Relaxed structures from a DFT study of an adatom of H on free-standing monolayer antimonene (buckled honeycomb)

They can include metastable forms and reference structures, such as a clean host or a free molecule. Learned potentials proposed many of the starting structures, and made any amorphous part.

A slab (HSb72, charge -1), relaxed in r2SCAN+rVV10:
73
Lattice="24.4254 0 0 -12.2127 21.153 0 0 0 18" pbc="T T F"
Sb -11.918 20.985 7.788
Sb 4.125 0.02 8.045
Sb -6.076 17.612 8.042
Sb 14.258 17.574 8.047
Sb 8.177 0.019 8.127
Sb 2.025 3.537 8.124
Sb -4.05 14.068 8.124
Sb 16.285 14.065 8.127
Sb -1.994 17.628 8.125
Sb 10.162 17.634 8.128
Sb 16.192 0.017 8.242
Sb 6.139 3.529 8.184
Sb -0.024 7.026 8.23
Sb 4.073 7.05 8.229
Sb 20.296 7.122 8.239
Sb -2.027 10.541 8.213
Sb 2.045 10.567 8.22
Sb 0.028 14.087 8.164
Sb 4.086 14.102 8.222
Sb 8.146 14.104 8.233
Sb 12.228 14.076 8.187
Sb 2.071 17.639 8.217
Sb 6.116 17.664 8.235
Sb 12.23 0.035 8.257
Sb 20.383 0.056 8.286
Sb 10.201 3.536 8.296
Sb 18.326 3.522 8.307
Sb 22.358 3.473 8.284
Sb 8.153 7.061 8.291
Sb 18.298 10.545 8.255
Sb 6.119 10.572 8.263
Sb 10.177 10.567 8.293
Sb 14.252 10.553 8.296
Sb 14.257 3.534 8.36
Sb 16.283 7.041 8.359
Sb 12.214 7.052 8.354
H 23.417 0.584 8.815
Sb 2.032 1.111 9.621
Sb -8.13 18.798 9.625
Sb 12.268 18.842 9.624
Sb 6.136 1.144 9.748
Sb -6.094 15.287 9.695
Sb -2.031 15.275 9.74
Sb 14.293 15.271 9.749
Sb -4.072 18.79 9.695
Sb 0.022 4.655 9.821
Sb 4.062 4.655 9.783
Sb 2.018 8.212 9.833
Sb -4.06 11.76 9.802
Sb 0.004 11.764 9.813
Sb 4.063 11.758 9.849
Sb 2.028 15.268 9.815
Sb 6.112 15.302 9.837
Sb 10.214 15.311 9.787
Sb -0.002 18.79 9.805
Sb 8.193 18.81 9.825
Sb 10.136 1.145 9.852
Sb 18.322 1.143 9.874
Sb 14.227 1.158 9.936
Sb 8.123 4.683 9.875
Sb 20.387 4.714 9.872
Sb -2.053 8.212 9.85
Sb 6.087 8.221 9.879
Sb 10.16 8.238 9.939
Sb 18.327 8.255 9.934
Sb 8.138 11.773 9.881
Sb 12.221 11.78 9.877
Sb 16.292 11.805 9.851
Sb 4.074 18.827 9.855
Sb 12.206 4.697 9.963
Sb 16.316 4.684 9.966
Sb 14.25 8.237 9.963
Sb 21.895 1.462 10.212

A slab (HSb72, charge -1), relaxed in HSE06:
73
Lattice="24.4802 0 0 -12.2401 21.2005 0 0 0 18" pbc="T T F"
Sb -11.839 20.969 7.507
H 23.458 0.593 8.016
Sb 4.195 0.006 8.186
Sb 2.034 3.611 8.174
Sb 10.128 17.634 8.176
Sb 14.331 17.564 8.187
Sb 6.188 3.538 8.429
Sb 4.08 7.083 8.441
Sb 8.145 14.126 8.442
Sb 12.269 14.072 8.43
Sb -6.061 17.631 8.396
Sb 8.197 0.015 8.521
Sb 20.467 0.085 8.543
Sb 22.401 3.432 8.54
Sb -0.054 7.077 8.455
Sb 2.027 10.611 8.489
Sb 6.122 10.599 8.518
Sb -0.003 14.135 8.523
Sb 4.064 14.139 8.49
Sb 16.324 14.092 8.523
Sb 6.083 17.708 8.458
Sb 16.208 0.031 8.611
Sb 8.18 7.071 8.594
Sb 20.317 7.145 8.609
Sb -2.06 10.575 8.579
Sb 10.207 10.58 8.594
Sb -4.074 14.099 8.551
Sb -2.009 17.676 8.55
Sb 2.051 17.695 8.579
Sb 12.233 0.039 8.694
Sb 10.241 3.535 8.693
Sb 18.379 3.52 8.661
Sb 12.252 7.059 8.743
Sb 14.299 10.562 8.694
Sb 18.322 10.583 8.696
Sb 14.295 3.536 8.782
Sb 16.324 7.049 8.782
Sb 1.913 1.096 9.515
Sb 12.247 18.997 9.517
Sb -8.2 18.867 9.813
Sb 4.033 4.647 9.926
Sb 10.232 15.384 9.927
Sb 6.06 1.164 10.001
Sb 0.067 4.654 9.955
Sb 2.015 8.223 10.046
Sb 6.126 15.343 10.048
Sb 14.261 15.369 10.003
Sb 8.242 18.816 9.958
Sb 6.077 8.239 10.12
Sb 0.011 11.784 10.127
Sb 4.067 11.785 10.096
Sb 8.143 11.817 10.12
Sb -6.128 15.338 10.089
Sb -2.037 15.309 10.137
Sb 2.039 15.297 10.128
Sb -4.109 18.836 10.088
Sb 18.421 1.111 10.176
Sb 8.111 4.703 10.181
Sb 20.488 4.688 10.174
Sb -2.037 8.213 10.162
Sb -4.063 11.783 10.211
Sb 12.222 11.823 10.181
Sb 0.002 18.826 10.21
Sb 4.107 18.857 10.164
Sb 10.131 1.159 10.264
Sb 14.262 1.152 10.34
Sb 10.161 8.267 10.258
Sb 18.373 8.269 10.34
Sb 16.301 11.844 10.266
Sb 12.232 4.713 10.361
Sb 16.388 4.67 10.355
Sb 14.275 8.248 10.361
Sb 21.991 1.438 10.493

A slab (HSb72, charge -2, net moment 1 μB), relaxed in r2SCAN+rVV10:
73
Lattice="24.4254 0 0 -12.2127 21.153 0 0 0 18" pbc="T T F"
Sb -12.125 21.095 7.301
Sb -4.07 14.115 7.422
Sb -6.135 17.641 7.405
Sb -2.041 17.619 7.418
Sb 8.154 0.038 7.487
Sb 12.255 0.025 7.529
Sb 4.04 0.068 7.494
Sb -2.014 10.55 7.546
Sb 18.313 10.533 7.536
Sb 0.045 14.081 7.531
Sb 16.25 14.076 7.519
Sb 14.167 17.615 7.524
Sb 6.121 3.512 7.583
Sb 10.186 3.53 7.604
Sb 1.992 3.566 7.624
Sb 4.059 7.025 7.612
Sb 8.155 7.046 7.603
Sb 12.246 7.037 7.642
Sb 2.055 10.573 7.617
Sb 6.115 10.581 7.624
Sb 10.193 10.579 7.632
Sb 14.246 10.575 7.636
Sb 4.09 14.095 7.641
Sb 12.23 14.101 7.642
Sb 2.077 17.623 7.566
Sb 16.349 0.025 7.719
Sb 14.29 3.552 7.692
Sb -0.003 7.004 7.673
Sb 16.279 7.006 7.697
Sb 20.36 6.985 7.698
Sb 8.164 14.134 7.666
Sb 10.119 17.642 7.679
Sb 6.149 17.653 7.722
Sb 18.381 3.489 7.935
Sb 20.459 0.067 8.032
Sb 22.379 3.398 8.01
Sb -6.076 15.314 9.042
Sb -8.171 18.827 9.039
Sb -4.086 18.766 9.029
Sb 1.933 1.11 9.082
Sb 10.183 1.138 9.147
Sb -4.071 11.779 9.084
Sb -2.07 15.298 9.058
Sb -0.027 18.794 9.086
Sb 12.223 18.936 9.113
Sb 6.135 1.141 9.152
Sb 14.23 1.144 9.245
Sb 4.068 4.677 9.218
Sb 8.137 4.686 9.21
Sb 2.045 8.197 9.241
Sb 6.116 8.215 9.211
Sb 10.174 8.223 9.229
Sb -2.042 8.261 9.241
Sb 18.343 8.257 9.243
Sb 4.075 11.744 9.245
Sb 8.151 11.742 9.243
Sb -0.009 11.76 9.177
Sb 16.325 11.766 9.174
Sb 2.019 15.279 9.194
Sb 14.299 15.275 9.198
Sb 12.22 4.703 9.263
Sb 14.251 8.215 9.277
Sb 12.224 11.759 9.255
Sb 6.131 15.281 9.289
Sb 10.197 15.294 9.282
Sb 4.032 18.796 9.274
Sb 0.092 4.735 9.384
Sb 16.239 4.728 9.398
Sb 8.158 18.714 9.433
Sb 18.27 1.135 9.532
Sb 20.372 4.77 9.516
Sb 22.298 1.238 9.836
H 20.952 2.02 10.699

A slab (HSb72, charge +1), relaxed in HSE06:
73
Lattice="24.4802 0 0 -12.2401 21.2005 0 0 0 18" pbc="T T F"
Sb 12.24 -0.001 7.348
Sb 14.278 3.535 7.328
Sb 18.385 3.516 7.349
Sb 16.32 7.07 7.344
Sb 10.185 3.54 7.392
Sb -4.077 7.101 7.39
Sb 8.14 7.076 7.435
Sb 12.227 7.078 7.392
Sb -6.131 10.666 7.417
Sb -2.096 17.647 7.423
Sb 2.015 17.649 7.392
Sb 4.109 21.189 7.35
Sb 8.155 0.017 7.468
Sb -2.015 3.541 7.451
Sb 6.087 3.516 7.509
Sb 0.016 7.049 7.48
Sb 4.064 7.059 7.489
Sb -2.041 10.612 7.463
Sb 2.035 10.603 7.482
Sb 6.118 10.616 7.49
Sb 10.195 10.635 7.512
Sb 14.26 10.6 7.465
Sb -0.01 14.129 7.464
Sb 4.104 14.128 7.481
Sb -4.113 14.154 7.55
Sb 6.128 17.642 7.452
Sb 8.23 21.16 7.516
Sb 2.039 3.46 7.614
Sb 8.222 14.17 7.617
Sb -9.71 17.371 7.588
Sb 12.259 14.163 7.731
Sb -8.167 14.255 7.656
Sb -6.207 17.619 7.654
Sb -8.178 21.163 7.721
Sb 10.367 17.681 7.963
Sb 12.309 21.048 7.96
Sb 14.297 1.181 8.941
Sb 16.327 4.699 8.939
Sb 10.251 1.192 9.011
Sb 18.348 1.186 9.003
Sb 8.173 4.719 9.044
Sb 12.255 4.704 8.972
Sb 20.366 4.736 8.996
Sb 10.198 8.226 9.045
Sb 14.295 8.197 9.008
Sb 18.324 8.264 8.984
Sb -0.028 18.867 8.988
Sb 4.044 18.862 8.997
Sb -0.036 4.718 9.131
Sb 4.085 4.73 9.144
Sb -2.06 8.239 9.051
Sb 6.12 8.243 9.079
Sb 2.031 8.252 9.101
Sb 16.298 11.735 9.094
Sb -4.098 11.754 9.093
Sb -0.012 11.785 9.09
Sb 4.069 11.781 9.102
Sb 8.143 11.762 9.147
Sb -2.027 15.338 9.095
Sb 2.036 15.332 9.053
Sb 6.095 15.339 9.132
Sb -4.045 18.889 9.103
Sb 6.188 1.195 9.173
Sb 22.381 1.273 9.179
Sb 12.255 11.704 9.177
Sb 8.05 18.849 9.18
Sb -6.09 15.299 9.288
Sb 2.106 1.223 9.397
Sb 10.19 15.232 9.403
Sb 14.263 15.317 9.422
Sb -8.172 18.845 9.407
Sb 12 18.984 9.914
H 10.659 19.759 10.672

A slab (HSb72, net moment 1 μB), relaxed in HSE06:
73
Lattice="24.4802 0 0 -12.2401 21.2005 0 0 0 18" pbc="T T F"
Sb -10.009 17.557 7.319
Sb 20.398 7.06 7.445
Sb -2.036 10.597 7.411
Sb 18.347 10.604 7.41
Sb -4.093 14.142 7.389
Sb 0.006 14.132 7.411
Sb 16.293 14.134 7.449
Sb -6.134 17.691 7.448
Sb -2.049 17.677 7.41
Sb 2.046 17.673 7.445
Sb 8.152 0.013 7.488
Sb 12.242 0.011 7.452
Sb 16.342 0.003 7.501
Sb 10.187 3.544 7.503
Sb 14.274 3.537 7.473
Sb 18.368 3.513 7.501
Sb 0.011 7.047 7.504
Sb 4.082 7.055 7.539
Sb 8.155 7.07 7.54
Sb 12.225 7.073 7.503
Sb 16.312 7.06 7.452
Sb 2.054 10.592 7.473
Sb 6.131 10.605 7.539
Sb 14.265 10.601 7.488
Sb 4.103 14.134 7.504
Sb 4.042 0.036 7.613
Sb -2.034 3.522 7.561
Sb 2.022 3.495 7.639
Sb 6.105 3.527 7.569
Sb 10.198 10.616 7.569
Sb 12.19 14.149 7.613
Sb 8.185 14.169 7.639
Sb 6.133 17.668 7.561
Sb 8.207 21.174 7.679
Sb 10.303 17.708 7.944
Sb 12.256 21.092 7.943
Sb -2.055 8.263 9.05
Sb 18.358 8.26 9.035
Sb -4.085 11.788 8.999
Sb -0.014 11.787 9.031
Sb -6.123 15.314 9.02
Sb -2.05 15.311 8.999
Sb 2.017 15.316 9.05
Sb -0.014 18.84 9.035
Sb 10.211 1.171 9.083
Sb 14.275 1.179 9.075
Sb 8.168 4.711 9.144
Sb 12.243 4.71 9.097
Sb 16.317 4.716 9.076
Sb 20.382 4.741 9.102
Sb 6.115 8.248 9.145
Sb 10.204 8.238 9.144
Sb 14.292 8.239 9.083
Sb 2.03 8.259 9.112
Sb 4.063 11.78 9.112
Sb 16.337 11.77 9.058
Sb 14.306 15.364 9.093
Sb -8.193 18.797 9.093
Sb -4.065 18.835 9.058
Sb 4.045 18.847 9.102
Sb 6.152 1.162 9.164
Sb 18.334 1.193 9.161
Sb -0.028 4.741 9.18
Sb 4.081 4.725 9.184
Sb 8.149 11.771 9.184
Sb 12.27 11.758 9.164
Sb 6.081 15.321 9.18
Sb 22.406 1.265 9.304
Sb 8.068 18.831 9.304
Sb 2.11 1.214 9.352
Sb 10.204 15.233 9.353
Sb 12.062 18.948 9.813
H 10.765 19.697 10.681

A slab (HSb72, net moment 1 μB), relaxed in HSE06:
73
Lattice="24.4802 0 0 -12.2401 21.2005 0 0 0 18" pbc="T T F"
Sb -2.043 4.116 7.596
Sb -11.737 20.91 7.597
Sb 7.66 20.915 7.595
Sb 22.44 1.178 7.925
Sb 2.127 3.586 8.065
Sb 18.273 3.588 8.076
Sb 10.202 17.569 8.082
Sb -4.123 7.194 8.378
Sb 0.041 7.194 8.371
Sb -10.113 17.569 8.379
Sb 6.032 17.57 8.371
Sb -8.029 21.175 8.37
Sb 3.948 21.176 8.368
Sb 6.17 3.526 8.519
Sb 14.23 3.529 8.526
Sb 4.096 7.117 8.519
Sb 16.304 7.117 8.533
Sb 8.13 14.098 8.53
Sb 12.273 14.099 8.536
Sb 8.174 7.077 8.636
Sb 12.229 7.078 8.642
Sb 10.202 10.589 8.644
Sb 10.2 3.523 8.667
Sb -6.125 10.639 8.685
Sb 2.043 10.641 8.673
Sb 6.109 10.609 8.669
Sb 14.292 10.61 8.68
Sb -2.042 10.651 8.667
Sb -8.131 14.113 8.685
Sb 4.05 14.114 8.673
Sb -6.078 17.642 8.667
Sb 1.995 17.643 8.659
Sb -4.045 21.186 8.671
Sb -0.034 21.187 8.671
Sb -4.07 14.141 8.781
Sb -0.014 14.141 8.775
Sb -2.042 17.653 8.774
Sb 1.924 1.167 9.574
Sb 18.476 1.164 9.578
H 22.438 1.171 9.635
Sb -0.07 4.618 9.575
Sb 20.474 4.617 9.583
Sb 8.204 18.958 9.581
Sb 12.195 18.96 9.586
Sb 3.98 4.655 9.958
Sb 16.419 4.655 9.97
Sb 10.199 15.429 9.975
Sb -2.038 8.165 10.07
Sb -8.228 18.889 10.07
Sb 4.146 18.886 10.063
Sb 6.084 1.19 10.152
Sb 14.317 1.189 10.153
Sb 8.125 4.711 10.226
Sb 12.271 4.71 10.231
Sb 2.031 8.21 10.153
Sb 6.1 8.218 10.227
Sb 14.299 8.218 10.238
Sb 18.371 8.209 10.165
Sb 8.173 11.809 10.233
Sb 12.225 11.81 10.24
Sb 6.146 15.343 10.156
Sb 14.254 15.343 10.167
Sb 10.2 1.186 10.3
Sb 10.199 8.246 10.267
Sb -4.081 11.748 10.334
Sb 0.002 11.748 10.328
Sb 4.085 11.777 10.302
Sb 16.315 11.777 10.316
Sb -6.147 15.328 10.334
Sb 2.067 15.328 10.325
Sb -4.106 18.864 10.326
Sb 0.025 18.863 10.324
Sb -2.04 15.313 10.405

A slab (HSb72, charge -1), relaxed in HSE06:
73
Lattice="24.4802 0 0 -12.2401 21.2005 0 0 0 18" pbc="T T F"
Sb -2.048 10.597 7.388
Sb 2.066 10.586 7.431
Sb 0 14.143 7.39
Sb -4.139 14.168 7.415
Sb -10.064 17.589 7.38
Sb 0.007 7.029 7.504
Sb 4.1 7.036 7.545
Sb 20.399 7.016 7.503
Sb 6.157 10.599 7.546
Sb 18.337 10.584 7.456
Sb 4.116 14.147 7.508
Sb -2.037 17.695 7.46
Sb 2.083 17.694 7.508
Sb 12.249 0.017 7.587
Sb 6.126 3.502 7.644
Sb 10.209 3.535 7.634
Sb 8.181 7.054 7.609
Sb 12.243 7.058 7.633
Sb 16.309 7.05 7.584
Sb 10.23 10.611 7.645
Sb 14.283 10.608 7.6
Sb 16.23 14.15 7.567
Sb -6.178 17.737 7.568
Sb -4.085 21.194 7.602
Sb 4.039 0.009 7.699
Sb 16.351 0.009 7.679
Sb 2.023 3.485 7.681
Sb 14.285 3.53 7.652
Sb 18.367 3.501 7.677
Sb 22.442 3.482 7.677
Sb 8.194 14.173 7.684
Sb 12.212 14.165 7.7
Sb 6.165 17.691 7.68
Sb 8.206 21.174 7.867
Sb 10.305 17.721 7.985
Sb 12.246 21.082 7.983
Sb -2.041 8.276 9.044
Sb -4.075 11.795 8.996
Sb -0.005 11.78 8.983
Sb -2.053 15.298 8.998
Sb 2.012 15.297 9.048
Sb 2.037 8.263 9.081
Sb 18.394 8.264 9.101
Sb 4.062 11.771 9.083
Sb -6.144 15.325 9.086
Sb 0 18.806 9.106
Sb 10.198 1.156 9.207
Sb 14.266 1.164 9.241
Sb 4.082 4.724 9.213
Sb 8.162 4.71 9.231
Sb 12.241 4.711 9.247
Sb 16.326 4.731 9.239
Sb 20.415 4.744 9.218
Sb -0.01 4.754 9.22
Sb 6.111 8.25 9.16
Sb 10.202 8.243 9.231
Sb 14.298 8.257 9.204
Sb 8.151 11.77 9.215
Sb 16.377 11.75 9.151
Sb 6.078 15.299 9.224
Sb 14.285 15.425 9.184
Sb -8.257 18.784 9.184
Sb -4.028 18.81 9.154
Sb 4.06 18.816 9.223
Sb 6.14 1.147 9.252
Sb 18.338 1.191 9.348
Sb 12.277 11.776 9.252
Sb 2.094 1.208 9.396
Sb 10.201 15.25 9.398
Sb 22.446 1.239 9.454
Sb 8.11 18.81 9.456
Sb 12.095 18.929 9.813
H 10.728 19.719 10.62

A slab (HSb72, charge +1), relaxed in rev-vdW-DF2:
73
Lattice="24.5874 0 0 -12.2937 21.2933 0 0 0 18" pbc="T T F"
Sb -2.051 3.912 7.713
Sb -11.981 21.111 7.71
Sb 7.879 21.111 7.713
Sb 2.116 3.588 7.981
Sb 18.369 3.588 7.987
Sb 10.243 17.664 7.982
Sb -4.111 7.21 8.218
Sb 0.009 7.21 8.216
Sb -10.154 17.677 8.213
Sb 6.053 17.677 8.217
Sb -8.094 21.246 8.213
Sb 3.993 21.246 8.219
Sb 6.188 3.537 8.275
Sb 14.299 3.537 8.281
Sb 4.108 7.139 8.275
Sb 8.198 7.099 8.332
Sb 12.289 7.099 8.334
Sb 16.379 7.139 8.28
Sb 10.243 10.642 8.332
Sb 8.163 14.164 8.276
Sb 12.323 14.163 8.275
Sb 10.244 3.526 8.383
Sb 6.126 10.657 8.38
Sb 14.36 10.656 8.382
Sb -6.134 10.689 8.458
Sb -2.051 10.704 8.488
Sb 2.033 10.689 8.456
Sb -8.152 14.185 8.456
Sb 4.051 14.186 8.457
Sb -6.097 17.714 8.485
Sb 1.997 17.714 8.489
Sb -4.069 21.258 8.456
Sb -0.031 21.258 8.459
Sb 22.537 1.182 8.565
Sb -4.082 14.205 8.595
Sb -0.019 14.205 8.596
Sb -2.05 17.723 8.596
Sb 1.995 1.2 9.594
Sb 18.492 1.2 9.6
Sb -0.012 4.676 9.596
Sb 20.499 4.676 9.599
Sb 8.237 18.963 9.597
Sb 12.251 18.963 9.595
Sb 4.047 4.703 9.811
Sb 16.439 4.703 9.817
Sb 10.243 15.434 9.812
Sb 6.109 1.207 9.966
Sb 14.377 1.207 9.972
Sb 8.175 4.738 9.981
Sb 12.31 4.738 9.984
Sb -2.05 8.225 9.958
Sb 2.051 8.236 9.968
Sb 18.435 8.237 9.971
Sb 6.142 8.261 9.98
Sb 10.243 8.28 9.98
Sb 14.344 8.261 9.984
Sb 8.209 11.841 9.98
Sb 12.277 11.841 9.981
Sb 6.185 15.396 9.969
Sb 14.302 15.397 9.966
Sb -8.245 18.954 9.953
Sb 4.144 18.954 9.959
Sb 10.242 1.208 10.092
Sb 4.119 11.815 10.091
Sb 16.367 11.816 10.092
Sb -4.109 11.799 10.181
Sb 0.009 11.799 10.18
Sb -6.18 15.385 10.178
Sb 2.078 15.384 10.181
Sb 0.019 18.95 10.181
Sb -4.121 18.95 10.179
H 22.538 1.182 10.29
Sb -2.051 15.378 10.268

A slab (HSb72, net moment 1 μB), relaxed in rev-vdW-DF2:
73
Lattice="24.5874 0 0 -12.2937 21.2933 0 0 0 18" pbc="T T F"
Sb -2.056 10.65 7.326
Sb -0.006 14.2 7.326
Sb 12.3 0.012 7.414
Sb 16.424 0.003 7.441
Sb 14.341 3.55 7.441
Sb 18.455 3.519 7.441
Sb 0.014 7.071 7.407
Sb 16.384 7.086 7.415
Sb 20.486 7.087 7.369
Sb 2.066 10.637 7.362
Sb 18.415 10.663 7.377
Sb -4.138 14.218 7.371
Sb 4.128 14.197 7.406
Sb -10.048 17.631 7.355
Sb -2.075 17.758 7.376
Sb 2.057 17.752 7.368
Sb 8.193 0.008 7.491
Sb -2.029 3.521 7.485
Sb 6.143 3.527 7.541
Sb 10.241 3.554 7.481
Sb 4.109 7.075 7.452
Sb 8.205 7.093 7.488
Sb 12.287 7.099 7.481
Sb 6.172 10.649 7.452
Sb 14.334 10.645 7.491
Sb 10.261 10.66 7.542
Sb 16.343 14.221 7.493
Sb 6.181 17.741 7.485
Sb -6.194 17.774 7.492
Sb 4.074 0.025 7.638
Sb 2.038 3.492 7.587
Sb 8.24 14.233 7.587
Sb 12.26 14.204 7.639
Sb 8.263 21.254 7.623
Sb 10.404 17.779 7.942
Sb 12.343 21.138 7.941
Sb -2.056 8.299 8.99
Sb 2.041 8.298 9.039
Sb 18.45 8.292 9.014
Sb -4.094 11.833 8.985
Sb -0.008 11.834 8.964
Sb 4.079 11.828 9.039
Sb -2.05 15.373 8.984
Sb 2.029 15.375 8.99
Sb -0.005 18.914 9.014
Sb 10.274 1.174 9.099
Sb 14.354 1.173 9.065
Sb 18.43 1.189 9.134
Sb 8.207 4.737 9.143
Sb 12.307 4.724 9.106
Sb 16.405 4.727 9.065
Sb -0.027 4.768 9.134
Sb 20.486 4.755 9.059
Sb 6.138 8.286 9.098
Sb 10.246 8.268 9.143
Sb 14.365 8.259 9.099
Sb 16.414 11.81 9.098
Sb -6.15 15.38 9.085
Sb 6.102 15.384 9.134
Sb -4.069 18.918 9.097
Sb 4.075 18.919 9.059
Sb 6.196 1.176 9.203
Sb 4.097 4.753 9.156
Sb 8.177 11.819 9.156
Sb 12.324 11.791 9.204
Sb 14.347 15.451 9.181
Sb -8.256 18.887 9.181
Sb 22.516 1.269 9.281
Sb 8.11 18.904 9.281
Sb 2.12 1.235 9.376
Sb 10.236 15.291 9.376
Sb 12.121 19.027 9.89
H 10.758 19.814 10.674

A slab (HSb72, charge -1), relaxed in rev-vdW-DF2:
73
Lattice="24.5874 0 0 -12.2937 21.2933 0 0 0 18" pbc="T T F"
Sb -2.068 10.648 7.364
Sb 2.068 10.636 7.389
Sb 18.408 10.639 7.449
Sb -4.175 14.24 7.426
Sb -0.01 14.212 7.364
Sb -10.086 17.65 7.414
Sb 20.488 7.042 7.482
Sb -0.001 7.058 7.477
Sb 4.114 7.066 7.506
Sb 6.182 10.649 7.507
Sb 4.132 14.217 7.478
Sb -2.059 17.778 7.45
Sb 2.097 17.774 7.484
Sb 12.299 0.02 7.564
Sb 6.148 3.516 7.624
Sb 14.346 3.547 7.633
Sb 10.253 3.554 7.608
Sb 8.216 7.086 7.574
Sb 12.293 7.089 7.607
Sb 16.377 7.083 7.562
Sb 10.274 10.663 7.623
Sb 14.344 10.662 7.592
Sb 16.293 14.225 7.606
Sb -6.223 17.814 7.607
Sb -4.111 21.285 7.593
Sb 4.051 0.004 7.715
Sb 16.422 0.011 7.665
Sb 2.025 3.5 7.668
Sb 18.446 3.517 7.664
Sb 22.539 3.493 7.666
Sb 8.227 14.241 7.669
Sb 12.266 14.233 7.715
Sb 6.196 17.772 7.667
Sb 8.241 21.268 7.858
Sb 10.355 17.798 7.975
Sb 12.303 21.174 7.976
Sb -4.096 11.844 9.021
Sb -0.007 11.834 8.982
Sb -2.061 15.37 9.022
Sb -2.053 8.316 9.051
Sb 2.044 8.305 9.074
Sb 18.472 8.3 9.112
Sb 4.074 11.822 9.075
Sb 2.017 15.364 9.053
Sb -0.002 18.891 9.114
Sb 10.24 1.165 9.218
Sb 8.196 4.737 9.234
Sb -0.015 4.782 9.236
Sb 4.098 4.754 9.22
Sb 20.504 4.765 9.237
Sb 6.132 8.29 9.152
Sb 10.241 8.278 9.234
Sb 14.357 8.294 9.216
Sb 8.177 11.819 9.22
Sb 16.443 11.784 9.196
Sb -6.171 15.392 9.158
Sb 6.096 15.367 9.237
Sb -4.034 18.905 9.198
Sb 4.077 18.898 9.238
Sb 6.169 1.162 9.28
Sb 14.322 1.17 9.254
Sb 12.289 4.735 9.256
Sb 16.393 4.756 9.253
Sb 12.324 11.82 9.28
Sb 14.336 15.488 9.261
Sb -8.297 18.877 9.261
Sb 2.094 1.224 9.429
Sb 18.415 1.198 9.369
Sb 10.233 15.32 9.428
Sb 22.54 1.242 9.482
Sb 8.148 18.897 9.481
Sb 12.179 18.995 9.824
H 10.787 19.797 10.636
